Relaxed crystal structures

Cu4Be3Sn (P4/nmm), relaxed in r2SCAN+rVV10:
{"group": "P4/nmm", "origin": 2, "cell": {"a": 3.657, "c": 14.46}, "sites": [["Be", "2c", 0.25, 0.25, -0.0003], ["Cu", "4f", 0.75, 0.25, 0.0971], ["Be", "2c", 0.25, 0.25, 0.192], ["Be", "2c", 0.25, 0.25, 0.8069], ["Cu", "4f", 0.75, 0.25, 0.2894], ["Sn", "2c", 0.25, 0.25, 0.4302]]}

NaLiCu4Sn2 (P-3m1), relaxed in r2SCAN+rVV10:
{"group": "P-3m1", "cell": {"a": 4.134, "c": 19.862}, "sites": [["Cu", "2d", "2/3", "1/3", 0.0107], ["Cu", "2c", 0, 0, 0.0604], ["Sn", "2d", "1/3", "2/3", 0.1224], ["Cu", "2c", 0, 0, 0.1852], ["Li", "2d", "2/3", "1/3", 0.2222], ["Cu", "2d", "1/3", "2/3", 0.255], ["Sn", "2c", 0, 0, 0.3152], ["Na", "2d", "1/3", "2/3", 0.4181]]}

Li2Cu8Sn3 (P-3m1), relaxed in r2SCAN+rVV10:
{"group": "P-3m1", "cell": {"a": 4.169, "c": 12.387}, "sites": [["Cu", "2d", "2/3", "1/3", 0.0192], ["Cu", "2c", 0, 0, 0.0961], ["Sn", "2d", "1/3", "2/3", 0.1929], ["Cu", "2c", 0, 0, 0.2932], ["Li", "2d", "2/3", "1/3", 0.3555], ["Cu", "2d", "1/3", "2/3", 0.4066], ["Sn", "1b", 0, 0, 0.5]]}

Au6PbSn (P4/nmm), relaxed in r2SCAN+rVV10:
{"group": "P4/nmm", "origin": 2, "cell": {"a": 4.104, "c": 18.93}, "sites": [["Au", "2c", 0.25, 0.25, 0.0002], ["Au", "4f", 0.75, 0.25, 0.1093], ["Au", "2c", 0.25, 0.25, 0.2252], ["Sn", "2c", 0.25, 0.25, 0.7777], ["Au", "4f", 0.75, 0.25, 0.3404], ["Pb", "2c", 0.25, 0.25, 0.4512]]}

Au6PbSn (P4/nmm), relaxed in PBEsol:
{"group": "P4/nmm", "origin": 2, "cell": {"a": 4.099, "c": 18.785}, "sites": [["Au", "2c", 0.25, 0.25, 0.0005], ["Au", "4f", 0.75, 0.25, 0.1091], ["Au", "2c", 0.25, 0.25, 0.2246], ["Sn", "2c", 0.25, 0.25, 0.7776], ["Au", "4f", 0.75, 0.25, 0.3395], ["Pb", "2c", 0.25, 0.25, 0.4517]]}

KLi11Au6Sn6 (P-3m1), relaxed in r2SCAN+rVV10:
{"group": "P-3m1", "cell": {"a": 4.53, "c": 25.347}, "sites": [["Li", "1a", 0, 0, 0], ["Li", "2d", "1/3", "2/3", 0.039], ["Au", "2d", "2/3", "1/3", 0.072], ["Sn", "2c", 0, 0, 0.1078], ["Li", "2d", "1/3", "2/3", 0.1466], ["Li", "2d", "2/3", "1/3", 0.1827], ["Au", "2c", 0, 0, 0.2182], ["Sn", "2d", "1/3", "2/3", 0.2568], ["Li", "2d", "2/3", "1/3", 0.2933], ["Li", "2c", 0, 0, 0.3345], ["Au", "2d", "1/3", "2/3", 0.3656], ["Sn", "2d", "2/3", "1/3", 0.4037], ["K", "1b", 0, 0, 0.5]]}

Na2Li4Au3Sn3 (P3m1), relaxed in r2SCAN+rVV10:
{"group": "P3m1", "cell": {"a": 4.658, "c": 11.715}, "sites": [["Au", "1a", 0, 0, 0], ["Sn", "1b", "1/3", "2/3", 0.0629], ["Li", "1c", "2/3", "1/3", 0.1378], ["Li", "1a", 0, 0, 0.2252], ["Au", "1b", "1/3", "2/3", 0.3014], ["Sn", "1c", "2/3", "1/3", 0.3801], ["Li", "1a", 0, 0, 0.4527], ["Li", "1b", "1/3", "2/3", 0.5392], ["Au", "1c", "2/3", "1/3", 0.619], ["Sn", "1a", 0, 0, 0.6877], ["Na", "1b", "1/3", "2/3", 0.7985], ["Na", "1c", "2/3", "1/3", 0.8864]]}

NaLi5Au3Sn3 (P3m1), relaxed in r2SCAN+rVV10:
{"group": "P3m1", "cell": {"a": 4.605, "c": 22.974}, "sites": [["Au", "1a", 0, 0, 0], ["Sn", "1b", "1/3", "2/3", 0.0313], ["Li", "1c", "2/3", "1/3", 0.0716], ["Li", "1a", 0, 0, 0.1163], ["Au", "1b", "1/3", "2/3", 0.1536], ["Sn", "1c", "2/3", "1/3", 0.1943], ["Li", "1a", 0, 0, 0.2351], ["Li", "1b", "1/3", "2/3", 0.2746], ["Au", "1c", "2/3", "1/3", 0.3157], ["Sn", "1a", 0, 0, 0.3559], ["Li", "1b", "1/3", "2/3", 0.3956], ["Li", "1c", "2/3", "1/3", 0.4363], ["Au", "1a", 0, 0, 0.4774], ["Sn", "1b", "1/3", "2/3", 0.5174], ["Li", "1c", "2/3", "1/3", 0.5566], ["Li", "1a", 0, 0, 0.5973], ["Au", "1b", "1/3", "2/3", 0.6389], ["Sn", "1c", "2/3", "1/3", 0.6789], ["Li", "1a", 0, 0, 0.716], ["Li", "1b", "1/3", "2/3", 0.761], ["Au", "1c", "2/3", "1/3", 0.8013], ["Sn", "1a", 0, 0, 0.8368], ["Na", "1b", "1/3", "2/3", 0.8953], ["Na", "1c", "2/3", "1/3", 0.9406]]}

NaLi5Cu3Sn3 (P3m1), relaxed in r2SCAN:
{"group": "P3m1", "cell": {"a": 4.462, "c": 22.882}, "sites": [["Cu", "1a", 0, 0, 0], ["Sn", "1b", "1/3", "2/3", 0.0212], ["Li", "1c", "2/3", "1/3", 0.0634], ["Li", "1a", 0, 0, 0.1094], ["Cu", "1b", "1/3", "2/3", 0.1434], ["Sn", "1c", "2/3", "1/3", 0.1836], ["Li", "1a", 0, 0, 0.2244], ["Li", "1b", "1/3", "2/3", 0.2619], ["Cu", "1c", "2/3", "1/3", 0.3015], ["Sn", "1a", 0, 0, 0.342], ["Li", "1b", "1/3", "2/3", 0.3807], ["Li", "1c", "2/3", "1/3", 0.4195], ["Cu", "1a", 0, 0, 0.4597], ["Sn", "1b", "1/3", "2/3", 0.4996], ["Li", "1c", "2/3", "1/3", 0.5371], ["Li", "1a", 0, 0, 0.5762], ["Cu", "1b", "1/3", "2/3", 0.6179], ["Sn", "1c", "2/3", "1/3", 0.6565], ["Li", "1a", 0, 0, 0.6915], ["Li", "1b", "1/3", "2/3", 0.7376], ["Cu", "1c", "2/3", "1/3", 0.7773], ["Sn", "1a", 0, 0, 0.8083], ["Na", "1b", "1/3", "2/3", 0.8749], ["Na", "1c", "2/3", "1/3", 0.9328]]}

NaLi11Cu6Sn6 (P3m1), relaxed in r2SCAN+rVV10:
{"group": "P3m1", "cell": {"a": 4.439, "c": 21.932}, "sites": [["Cu", "1a", 0, 0, 0], ["Sn", "1b", "1/3", "2/3", 0.0424], ["Li", "1c", "2/3", "1/3", 0.0809], ["Li", "1a", 0, 0, 0.1231], ["Cu", "1b", "1/3", "2/3", 0.1645], ["Sn", "1c", "2/3", "1/3", 0.2051], ["Li", "1a", 0, 0, 0.2457], ["Li", "1b", "1/3", "2/3", 0.2868], ["Cu", "1c", "2/3", "1/3", 0.3282], ["Sn", "1a", 0, 0, 0.3687], ["Li", "1b", "1/3", "2/3", 0.4095], ["Li", "1c", "2/3", "1/3", 0.4506], ["Cu", "1a", 0, 0, 0.4917], ["Sn", "1b", "1/3", "2/3", 0.5327], ["Li", "1c", "2/3", "1/3", 0.573], ["Li", "1a", 0, 0, 0.6138], ["Cu", "1b", "1/3", "2/3", 0.6555], ["Sn", "1c", "2/3", "1/3", 0.6966], ["Li", "1a", 0, 0, 0.7354], ["Li", "1b", "1/3", "2/3", 0.7781], ["Cu", "1c", "2/3", "1/3", 0.8208], ["Sn", "1a", 0, 0, 0.8575], ["Na", "1b", "1/3", "2/3", 0.9125], ["Li", "1c", "2/3", "1/3", 0.9587]]}

NaLi13Cu7Sn7 (R3m), relaxed in r2SCAN+rVV10:
{"group": "R3m", "cell": {"a": 4.432, "c": 76.727}, "sites": [["Cu", "3a", 0, 0, 0], ["Sn", "3a", 0, 0, 0.6782], ["Li", "3a", 0, 0, 0.3561], ["Li", "3a", 0, 0, 0.0349], ["Cu", "3a", 0, 0, 0.7133], ["Sn", "3a", 0, 0, 0.3916], ["Li", "3a", 0, 0, 0.0697], ["Li", "3a", 0, 0, 0.7482], ["Cu", "3a", 0, 0, 0.4268], ["Sn", "3a", 0, 0, 0.105], ["Li", "3a", 0, 0, 0.7833], ["Li", "3a", 0, 0, 0.4618], ["Cu", "3a", 0, 0, 0.1403], ["Sn", "3a", 0, 0, 0.8184], ["Li", "3a", 0, 0, 0.4968], ["Li", "3a", 0, 0, 0.1753], ["Cu", "3a", 0, 0, 0.8537], ["Sn", "3a", 0, 0, 0.532], ["Li", "3a", 0, 0, 0.2102], ["Li", "3a", 0, 0, 0.8886], ["Cu", "3a", 0, 0, 0.5673], ["Sn", "3a", 0, 0, 0.2455], ["Li", "3a", 0, 0, 0.9232], ["Li", "3a", 0, 0, 0.6024], ["Cu", "3a", 0, 0, 0.2812], ["Sn", "3a", 0, 0, 0.9581], ["Na", "3a", 0, 0, 0.6409], ["Li", "3a", 0, 0, 0.3212]]}

NaLi11Cu5AuSn6 (P3m1), relaxed in r2SCAN+rVV10:
{"group": "P3m1", "cell": {"a": 4.465, "c": 21.958}, "sites": [["Au", "1a", 0, 0, -0.0034], ["Sn", "1b", "1/3", "2/3", 0.0476], ["Li", "1c", "2/3", "1/3", 0.0822], ["Li", "1a", 0, 0, 0.1254], ["Cu", "1b", "1/3", "2/3", 0.1679], ["Sn", "1c", "2/3", "1/3", 0.207], ["Li", "1a", 0, 0, 0.2474], ["Li", "1b", "1/3", "2/3", 0.289], ["Cu", "1c", "2/3", "1/3", 0.3303], ["Sn", "1a", 0, 0, 0.3704], ["Li", "1b", "1/3", "2/3", 0.4109], ["Li", "1c", "2/3", "1/3", 0.4522], ["Cu", "1a", 0, 0, 0.4933], ["Sn", "1b", "1/3", "2/3", 0.5341], ["Li", "1c", "2/3", "1/3", 0.5742], ["Li", "1a", 0, 0, 0.6148], ["Cu", "1b", "1/3", "2/3", 0.6568], ["Sn", "1c", "2/3", "1/3", 0.6976], ["Li", "1a", 0, 0, 0.7359], ["Li", "1b", "1/3", "2/3", 0.7795], ["Cu", "1c", "2/3", "1/3", 0.8214], ["Sn", "1a", 0, 0, 0.8578], ["Na", "1b", "1/3", "2/3", 0.915], ["Li", "1c", "2/3", "1/3", 0.9565]]}

NaLi17Cu9Sn9 (P3m1), relaxed in r2SCAN+rVV10:
{"group": "P3m1", "cell": {"a": 4.427, "c": 32.745}, "sites": [["Cu", "1a", 0, 0, 0], ["Sn", "1b", "1/3", "2/3", 0.028], ["Li", "1c", "2/3", "1/3", 0.0541], ["Li", "1a", 0, 0, 0.0822], ["Cu", "1b", "1/3", "2/3", 0.1098], ["Sn", "1c", "2/3", "1/3", 0.1372], ["Li", "1a", 0, 0, 0.1645], ["Li", "1b", "1/3", "2/3", 0.1918], ["Cu", "1c", "2/3", "1/3", 0.2195], ["Sn", "1a", 0, 0, 0.247], ["Li", "1b", "1/3", "2/3", 0.2742], ["Li", "1c", "2/3", "1/3", 0.3017], ["Cu", "1a", 0, 0, 0.3292], ["Sn", "1b", "1/3", "2/3", 0.3566], ["Li", "1c", "2/3", "1/3", 0.384], ["Li", "1a", 0, 0, 0.4115], ["Cu", "1b", "1/3", "2/3", 0.4389], ["Sn", "1c", "2/3", "1/3", 0.4664], ["Li", "1a", 0, 0, 0.4937], ["Li", "1b", "1/3", "2/3", 0.5212], ["Cu", "1c", "2/3", "1/3", 0.5487], ["Sn", "1a", 0, 0, 0.5761], ["Li", "1b", "1/3", "2/3", 0.6035], ["Li", "1c", "2/3", "1/3", 0.6308], ["Cu", "1a", 0, 0, 0.6583], ["Sn", "1b", "1/3", "2/3", 0.686], ["Li", "1c", "2/3", "1/3", 0.7131], ["Li", "1a", 0, 0, 0.7403], ["Cu", "1b", "1/3", "2/3", 0.7681], ["Sn", "1c", "2/3", "1/3", 0.7958], ["Li", "1a", 0, 0, 0.8218], ["Li", "1b", "1/3", "2/3", 0.8505], ["Cu", "1c", "2/3", "1/3", 0.8789], ["Sn", "1a", 0, 0, 0.9034], ["Na", "1b", "1/3", "2/3", 0.9408], ["Li", "1c", "2/3", "1/3", 0.9723]]}

NaLi11Cu6Sn5Ge (P3m1), relaxed in r2SCAN:
{"group": "P3m1", "cell": {"a": 4.416, "c": 21.776}, "sites": [["Cu", "1a", 0, 0, 0], ["Ge", "1b", "1/3", "2/3", 0.0339], ["Li", "1c", "2/3", "1/3", 0.0707], ["Li", "1a", 0, 0, 0.1142], ["Cu", "1b", "1/3", "2/3", 0.1499], ["Sn", "1c", "2/3", "1/3", 0.1951], ["Li", "1a", 0, 0, 0.2373], ["Li", "1b", "1/3", "2/3", 0.277], ["Cu", "1c", "2/3", "1/3", 0.319], ["Sn", "1a", 0, 0, 0.3611], ["Li", "1b", "1/3", "2/3", 0.4023], ["Li", "1c", "2/3", "1/3", 0.4437], ["Cu", "1a", 0, 0, 0.4855], ["Sn", "1b", "1/3", "2/3", 0.5269], ["Li", "1c", "2/3", "1/3", 0.568], ["Li", "1a", 0, 0, 0.6097], ["Cu", "1b", "1/3", "2/3", 0.6516], ["Sn", "1c", "2/3", "1/3", 0.6924], ["Li", "1a", 0, 0, 0.7339], ["Li", "1b", "1/3", "2/3", 0.7787], ["Cu", "1c", "2/3", "1/3", 0.8163], ["Sn", "1a", 0, 0, 0.8582], ["Li", "1b", "1/3", "2/3", 0.9077], ["Na", "1c", "2/3", "1/3", 0.9486]]}

NaLi12Cu5Sn6 (P3m1), relaxed in r2SCAN:
{"group": "P3m1", "cell": {"a": 4.488, "c": 22.225}, "sites": [["Li", "1a", 0, 0, 0.9966], ["Sn", "1b", "1/3", "2/3", 0.0428], ["Li", "1c", "2/3", "1/3", 0.0824], ["Li", "1a", 0, 0, 0.1235], ["Cu", "1b", "1/3", "2/3", 0.163], ["Sn", "1c", "2/3", "1/3", 0.2051], ["Li", "1a", 0, 0, 0.2448], ["Li", "1b", "1/3", "2/3", 0.2848], ["Cu", "1c", "2/3", "1/3", 0.3262], ["Sn", "1a", 0, 0, 0.3666], ["Li", "1b", "1/3", "2/3", 0.4065], ["Li", "1c", "2/3", "1/3", 0.4471], ["Cu", "1a", 0, 0, 0.4882], ["Sn", "1b", "1/3", "2/3", 0.5289], ["Li", "1c", "2/3", "1/3", 0.5676], ["Li", "1a", 0, 0, 0.6084], ["Cu", "1b", "1/3", "2/3", 0.6505], ["Sn", "1c", "2/3", "1/3", 0.6903], ["Li", "1a", 0, 0, 0.7279], ["Li", "1b", "1/3", "2/3", 0.772], ["Cu", "1c", "2/3", "1/3", 0.8146], ["Sn", "1a", 0, 0, 0.8481], ["Na", "1b", "1/3", "2/3", 0.9063], ["Li", "1c", "2/3", "1/3", 0.9567]]}

NaLi11Cu5AgSn6 (P3m1), relaxed in r2SCAN:
{"group": "P3m1", "cell": {"a": 4.491, "c": 22.116}, "sites": [["Ag", "1a", 0, 0, 0.997], ["Sn", "1b", "1/3", "2/3", 0.0481], ["Li", "1c", "2/3", "1/3", 0.0838], ["Li", "1a", 0, 0, 0.1267], ["Cu", "1b", "1/3", "2/3", 0.1682], ["Sn", "1c", "2/3", "1/3", 0.2083], ["Li", "1a", 0, 0, 0.2483], ["Li", "1b", "1/3", "2/3", 0.2894], ["Cu", "1c", "2/3", "1/3", 0.3308], ["Sn", "1a", 0, 0, 0.3709], ["Li", "1b", "1/3", "2/3", 0.4111], ["Li", "1c", "2/3", "1/3", 0.4523], ["Cu", "1a", 0, 0, 0.4933], ["Sn", "1b", "1/3", "2/3", 0.534], ["Li", "1c", "2/3", "1/3", 0.5736], ["Li", "1a", 0, 0, 0.6144], ["Cu", "1b", "1/3", "2/3", 0.6563], ["Sn", "1c", "2/3", "1/3", 0.6967], ["Li", "1a", 0, 0, 0.7349], ["Li", "1b", "1/3", "2/3", 0.7786], ["Cu", "1c", "2/3", "1/3", 0.8205], ["Sn", "1a", 0, 0, 0.8562], ["Na", "1b", "1/3", "2/3", 0.9135], ["Li", "1c", "2/3", "1/3", 0.9563]]}

NaLi11CuAu5Sn6 (P3m1), relaxed in r2SCAN+rVV10:
{"group": "P3m1", "cell": {"a": 4.569, "c": 22.433}, "sites": [["Cu", "1a", 0, 0, -0.0072], ["Sn", "1b", "1/3", "2/3", 0.0339], ["Li", "1c", "2/3", "1/3", 0.0753], ["Li", "1a", 0, 0, 0.1154], ["Au", "1b", "1/3", "2/3", 0.1582], ["Sn", "1c", "2/3", "1/3", 0.1999], ["Li", "1a", 0, 0, 0.2406], ["Li", "1b", "1/3", "2/3", 0.2824], ["Au", "1c", "2/3", "1/3", 0.3244], ["Sn", "1a", 0, 0, 0.3652], ["Li", "1b", "1/3", "2/3", 0.4067], ["Li", "1c", "2/3", "1/3", 0.4486], ["Au", "1a", 0, 0, 0.4899], ["Sn", "1b", "1/3", "2/3", 0.5311], ["Li", "1c", "2/3", "1/3", 0.5726], ["Li", "1a", 0, 0, 0.6144], ["Au", "1b", "1/3", "2/3", 0.6553], ["Sn", "1c", "2/3", "1/3", 0.6973], ["Li", "1a", 0, 0, 0.7394], ["Li", "1b", "1/3", "2/3", 0.7784], ["Au", "1c", "2/3", "1/3", 0.822], ["Sn", "1a", 0, 0, 0.8633], ["Na", "1b", "1/3", "2/3", 0.9078], ["Li", "1c", "2/3", "1/3", 0.9546]]}

Na2Li7Mg3Au6In3Sn3 (P3m1), relaxed in r2SCAN+rVV10:
{"group": "P3m1", "cell": {"a": 4.642, "c": 23.065}, "sites": [["Au", "1a", 0, 0, 0], ["Sn", "1b", "1/3", "2/3", 0.0359], ["Li", "1c", "2/3", "1/3", 0.0731], ["Li", "1a", 0, 0, 0.1147], ["Au", "1b", "1/3", "2/3", 0.157], ["In", "1c", "2/3", "1/3", 0.1949], ["Li", "1a", 0, 0, 0.2325], ["Mg", "1b", "1/3", "2/3", 0.277], ["Au", "1c", "2/3", "1/3", 0.3185], ["In", "1a", 0, 0, 0.3581], ["Li", "1b", "1/3", "2/3", 0.3996], ["Mg", "1c", "2/3", "1/3", 0.4412], ["Au", "1a", 0, 0, 0.4819], ["In", "1b", "1/3", "2/3", 0.5215], ["Li", "1c", "2/3", "1/3", 0.5639], ["Mg", "1a", 0, 0, 0.6052], ["Au", "1b", "1/3", "2/3", 0.6441], ["Sn", "1c", "2/3", "1/3", 0.6885], ["Li", "1a", 0, 0, 0.7302], ["Li", "1b", "1/3", "2/3", 0.7712], ["Au", "1c", "2/3", "1/3", 0.8101], ["Sn", "1a", 0, 0, 0.848], ["Na", "1b", "1/3", "2/3", 0.9025], ["Na", "1c", "2/3", "1/3", 0.9449]]}
